Relaxed structures: P-6m2 NbN(10-11) on Pmc21 AlGaN2(010) [wurtzite (10-10)]

7 cells of NbN(10-11) on 5 of AlGaN2(010), with [1-10-1] along [10-1]; the film is strained by +2.3% and −1.5% in the plane and −0.1% along its normal. The learned potential PET-MAD placed the film on the substrate, for up to three pairs of terminations. DFT then relaxed up to 6 Å on each side of the interface, with the rest of the substrate held and the rest of the film rigid, and the same atoms of each slab alone.

The interface (40 Al, 40 Ga, 129 N and 49 Nb atoms), relaxed in r2SCAN+rVV10:
258
Lattice="3.1415 5.0877 0 -12.5658 5.0877 0 0 0 48" pbc="T T F"
N -3.141 1.965 7.209
N 0 1.965 7.209
N -9.424 7.053 7.209
N -6.283 7.052 7.209
N -3.141 7.052 7.209
Ga 0 0.17 7.423
Ga -9.425 5.258 7.423
Ga -6.283 5.258 7.423
Ga -3.142 5.258 7.423
Ga 0 5.258 7.423
Al -4.711 2.531 7.972
Al -1.57 2.531 7.972
Al -10.994 7.619 7.972
Al -7.852 7.619 7.972
Al -4.711 7.619 7.972
N -7.853 4.422 8.078
N -4.712 4.422 8.078
N -1.57 4.422 8.078
N 1.571 4.422 8.078
N -7.853 9.51 8.078
N -1.571 1.895 9.813
N -10.995 6.983 9.813
N -7.854 6.983 9.813
N -4.713 6.983 9.813
N -1.571 6.983 9.813
Al -10.995 5.1 9.897
Al -7.854 5.1 9.897
Al -4.712 5.1 9.897
Al -1.571 5.1 9.897
Al 1.571 5.1 9.897
Ga -3.142 2.53 10.741
Ga -0.001 2.53 10.741
N -9.425 4.499 10.723
N -6.283 4.499 10.723
N -3.142 4.499 10.723
N 0 4.499 10.723
Ga -9.425 7.618 10.741
Ga -6.283 7.618 10.741
Ga -3.142 7.618 10.741
N -9.425 9.587 10.723
Ga 0 0.002 12.581
N -3.142 1.963 12.61
N 0 1.963 12.61
Ga -9.424 5.09 12.581
Ga -6.283 5.09 12.581
Ga -3.142 5.09 12.581
Ga 0 5.09 12.581
N -9.424 7.051 12.61
N -6.283 7.051 12.61
N -3.141 7.051 12.61
Al -4.712 2.544 13.482
Al -1.571 2.544 13.482
Al 1.571 2.544 13.482
N -7.854 4.433 13.519
N -4.712 4.433 13.519
N -1.571 4.433 13.519
N 1.571 4.433 13.519
Al -7.854 7.632 13.482
Al -4.712 7.632 13.482
N -7.854 9.52 13.519
N -1.571 1.889 15.247
N -10.995 6.976 15.247
N -7.854 6.976 15.247
N -4.712 6.976 15.247
N -1.571 6.976 15.247
Al -10.995 5.088 15.284
Al -7.854 5.088 15.284
Al -4.712 5.088 15.284
Al -1.571 5.088 15.284
Al 1.571 5.088 15.284
Ga -6.283 2.546 16.185
Ga -3.141 2.546 16.185
Ga 0 2.546 16.185
N -9.424 4.507 16.156
N -6.283 4.507 16.156
N -3.142 4.507 16.156
N 0 4.507 16.156
Ga -9.424 7.634 16.185
Ga -6.283 7.634 16.185
N -9.424 9.595 16.156
Ga 0 0.002 18.016
N -3.142 1.963 18.045
N 0 1.963 18.045
Ga -9.424 5.09 18.016
Ga -6.283 5.09 18.016
Ga -3.142 5.09 18.016
Ga 0 5.09 18.016
N -9.424 7.051 18.045
N -6.283 7.051 18.045
N -3.141 7.051 18.045
Al -4.712 2.544 18.917
Al -1.571 2.544 18.917
Al 1.571 2.544 18.917
Al -7.854 7.632 18.917
Al -4.712 7.632 18.917
N -7.854 4.433 18.954
N -4.712 4.433 18.954
N -1.571 4.433 18.954
N 1.571 4.433 18.954
N -7.854 9.52 18.954
N -1.571 1.889 20.682
Al -10.995 5.088 20.719
Al -7.854 5.088 20.719
Al -4.712 5.088 20.719
Al -1.571 5.088 20.719
Al 1.571 5.088 20.719
N -10.995 6.976 20.682
N -7.854 6.976 20.682
N -4.712 6.976 20.682
N -1.571 6.976 20.682
Ga -6.283 2.546 21.62
Ga -3.141 2.546 21.62
Ga 0 2.546 21.62
N -9.424 4.507 21.591
N -6.283 4.507 21.591
N -3.142 4.507 21.591
N 0 4.507 21.591
Ga -9.424 7.634 21.62
Ga -6.283 7.634 21.62
N -9.424 9.595 21.591
Ga -9.418 5.101 23.418
Ga -6.267 5.082 23.446
Ga -0.009 0.008 23.467
N -3.158 1.962 23.469
N 0 1.967 23.462
Ga -3.148 5.076 23.488
Ga -0.023 5.092 23.482
N -6.279 7.041 23.464
N -3.155 7.034 23.474
N -9.399 7.059 23.451
Al -1.579 2.556 24.316
N -7.856 4.431 24.325
Al -4.721 7.622 24.346
Al -10.976 7.651 24.282
Al -7.835 7.653 24.323
Al -4.734 2.519 24.359
N -10.978 4.446 24.367
N -4.72 4.41 24.426
N 1.553 4.436 24.42
N -1.582 4.439 24.492
N -1.59 1.846 26.017
N -10.857 6.984 25.991
Al -10.83 5.091 26.134
Al -7.868 5.123 26.064
N -4.76 6.914 26.103
N -1.63 6.943 26.116
N -7.83 7.011 26.107
Al -4.807 5.041 26.224
Al 1.516 5.052 26.23
Al -1.64 5.04 26.355
Ga 0.066 2.09 26.948
Ga -3.121 2.393 27.02
N -9.302 4.463 27.018
N -6.431 4.529 27.013
Ga -6.265 7.672 27.025
Ga -9.423 7.797 27.01
N -9.339 9.804 27.018
Ga -6.328 2.584 27.06
N -3.293 4.531 27.279
N 0.01 4.611 27.357
Nb -7.684 4.302 28.938
Nb -11.985 5.088 29.097
Nb -3.702 3.589 29.243
Nb -0.182 5.794 29.21
Nb -4.152 6.427 29.189
Nb -8.343 7.086 29.245
Nb 0.193 2.974 29.292
N -6.095 7.567 29.332
N -1.216 1.089 29.622
N -5.588 4.681 29.614
N -9.703 5.481 29.577
N -2.005 6.88 29.626
N -10.258 8.365 29.616
N -1.631 3.987 29.69
Nb -6.345 6.058 31.035
Nb -6.806 9.003 30.98
Nb -5.891 3.184 31.088
Nb 1.729 4.651 31.127
Nb -2.296 5.373 31.139
Nb -10.423 6.812 31.095
Nb -1.868 2.452 31.158
N -7.772 4.314 31.329
N -3.728 3.601 31.447
N -11.803 5.041 31.386
N -4.172 6.52 31.373
N -8.23 7.248 31.386
N 0.296 2.859 31.47
N -0.134 5.778 31.455
Nb 0.053 1.315 33.024
Nb -3.996 2.056 33.029
Nb -0.395 4.235 33.031
Nb -4.447 4.968 33.005
Nb -8.475 5.677 32.974
Nb -4.897 7.875 32.971
Nb -8.915 8.59 32.992
N -1.808 2.471 33.35
N -5.859 3.204 33.311
N 1.79 4.648 33.334
N -2.26 5.383 33.339
N -6.302 6.108 33.293
N -10.327 6.825 33.321
N -6.738 9.018 33.285
Nb -2.079 0.925 34.907
Nb 1.512 3.106 34.907
Nb -2.527 3.833 34.907
Nb -6.566 4.56 34.907
Nb -10.605 5.287 34.907
Nb -2.976 6.74 34.907
Nb -7.015 7.467 34.907
N 0.106 1.346 35.224
N -3.933 2.073 35.224
N -0.343 4.253 35.224
N -4.382 4.98 35.224
N -8.421 5.707 35.224
N -4.83 7.887 35.224
N -8.869 8.614 35.224
Nb -0.619 2.704 36.812
Nb -4.658 3.431 36.812
Nb -8.697 4.158 36.812
Nb 2.972 4.884 36.812
Nb -1.067 5.611 36.812
Nb -5.106 6.338 36.812
Nb -9.145 7.065 36.812
N -2.017 0.946 37.124
N 1.573 3.126 37.124
N -2.466 3.853 37.124
N -6.505 4.58 37.124
N -10.544 5.307 37.124
N -2.915 6.76 37.124
N -6.954 7.487 37.124
Nb -2.735 2.303 38.735
Nb -6.774 3.03 38.735
Nb 0.856 4.484 38.735
Nb -3.183 5.21 38.735
Nb -7.222 5.937 38.735
Nb -11.261 6.664 38.735
Nb -7.671 8.845 38.735
N -0.561 2.721 39.032
N -4.6 3.448 39.032
N -8.639 4.175 39.032
N -1.009 5.629 39.032
N -5.048 6.355 39.032
N -9.088 7.082 39.032
N -9.536 9.99 39.032
Nb -0.888 1.144 40.605
Nb -1.336 4.051 40.605
Nb -5.375 4.778 40.605
Nb -9.415 5.505 40.605
Nb -1.785 6.958 40.605
Nb -5.824 7.685 40.605
Nb -9.863 8.412 40.605
N -2.571 2.351 40.853
N -6.61 3.078 40.853
N 1.02 4.531 40.853
N -3.019 5.258 40.853
N -7.058 5.985 40.853
N -11.097 6.712 40.853
N -7.507 8.892 40.853

The strained slab of P-6m2 NbN(10-11) alone (49 N and 49 Nb atoms), relaxed in r2SCAN+rVV10:
98
Lattice="3.1415 5.0877 0 -12.5658 5.0877 0 0 0 25.6" pbc="T T F"
Nb 0.227 2.929 6.979
Nb -3.812 3.655 6.979
Nb -7.851 4.382 6.979
Nb -11.89 5.109 6.979
Nb -0.222 5.836 6.979
Nb -4.261 6.563 6.979
Nb -8.3 7.29 6.979
N -1.235 1.139 7.298
N -1.684 4.046 7.298
N -5.723 4.773 7.298
N -9.762 5.5 7.298
N -2.133 6.953 7.298
N -6.172 7.68 7.298
N -10.211 8.407 7.298
Nb -1.909 2.511 8.832
Nb -5.949 3.238 8.832
Nb 1.681 4.692 8.832
Nb -2.358 5.419 8.832
Nb -6.397 6.145 8.832
Nb -10.436 6.872 8.832
Nb -6.846 9.053 8.832
N 0.26 2.931 9.13
N -3.779 3.658 9.13
N -7.818 4.384 9.13
N -11.857 5.111 9.13
N -0.189 5.838 9.13
N -4.228 6.565 9.13
N -8.267 7.292 9.13
Nb 0.01 1.386 10.745
Nb -4.029 2.113 10.745
Nb -0.439 4.293 10.745
Nb -4.478 5.02 10.745
Nb -8.517 5.747 10.745
Nb -4.927 7.927 10.745
Nb -8.966 8.654 10.745
N -1.847 2.534 11.059
N -5.886 3.261 11.059
N 1.743 4.714 11.059
N -2.296 5.441 11.059
N -6.335 6.168 11.059
N -10.374 6.895 11.059
N -6.784 9.075 11.059
Nb -2.118 0.987 12.647
Nb 1.472 3.167 12.647
Nb -2.567 3.894 12.647
Nb -6.606 4.621 12.647
Nb -10.645 5.348 12.647
Nb -3.016 6.801 12.647
Nb -7.055 7.528 12.647
N 0.067 1.407 12.964
N -3.972 2.134 12.964
N -0.382 4.314 12.964
N -4.421 5.041 12.964
N -8.46 5.768 12.964
N -4.87 7.949 12.964
N -8.909 8.675 12.964
Nb -0.658 2.765 14.552
Nb -4.697 3.492 14.552
Nb -8.736 4.219 14.552
Nb 2.932 4.946 14.552
Nb -1.107 5.672 14.552
Nb -5.146 6.399 14.552
Nb -9.185 7.126 14.552
N -2.057 1.007 14.864
N 1.533 3.187 14.864
N -2.506 3.914 14.864
N -6.545 4.641 14.864
N -10.584 5.368 14.864
N -2.955 6.821 14.864
N -6.994 7.548 14.864
Nb -2.774 2.364 16.475
Nb -6.813 3.091 16.475
Nb 0.816 4.545 16.475
Nb -3.223 5.272 16.475
Nb -7.262 5.998 16.475
Nb -11.301 6.725 16.475
Nb -7.711 8.906 16.475
N -0.6 2.783 16.772
N -4.639 3.509 16.772
N -8.678 4.236 16.772
N 2.99 4.963 16.772
N -1.049 5.69 16.772
N -5.088 6.417 16.772
N -9.127 7.143 16.772
Nb -0.927 1.205 18.345
Nb -1.376 4.112 18.345
Nb -5.415 4.839 18.345
Nb -9.454 5.566 18.345
Nb -1.825 7.02 18.345
Nb -5.864 7.746 18.345
Nb -9.903 8.473 18.345
N -2.61 2.412 18.593
N -6.649 3.139 18.593
N 0.98 4.592 18.593
N -3.059 5.319 18.593
N -7.098 6.046 18.593
N -11.137 6.773 18.593
N -7.547 8.953 18.593
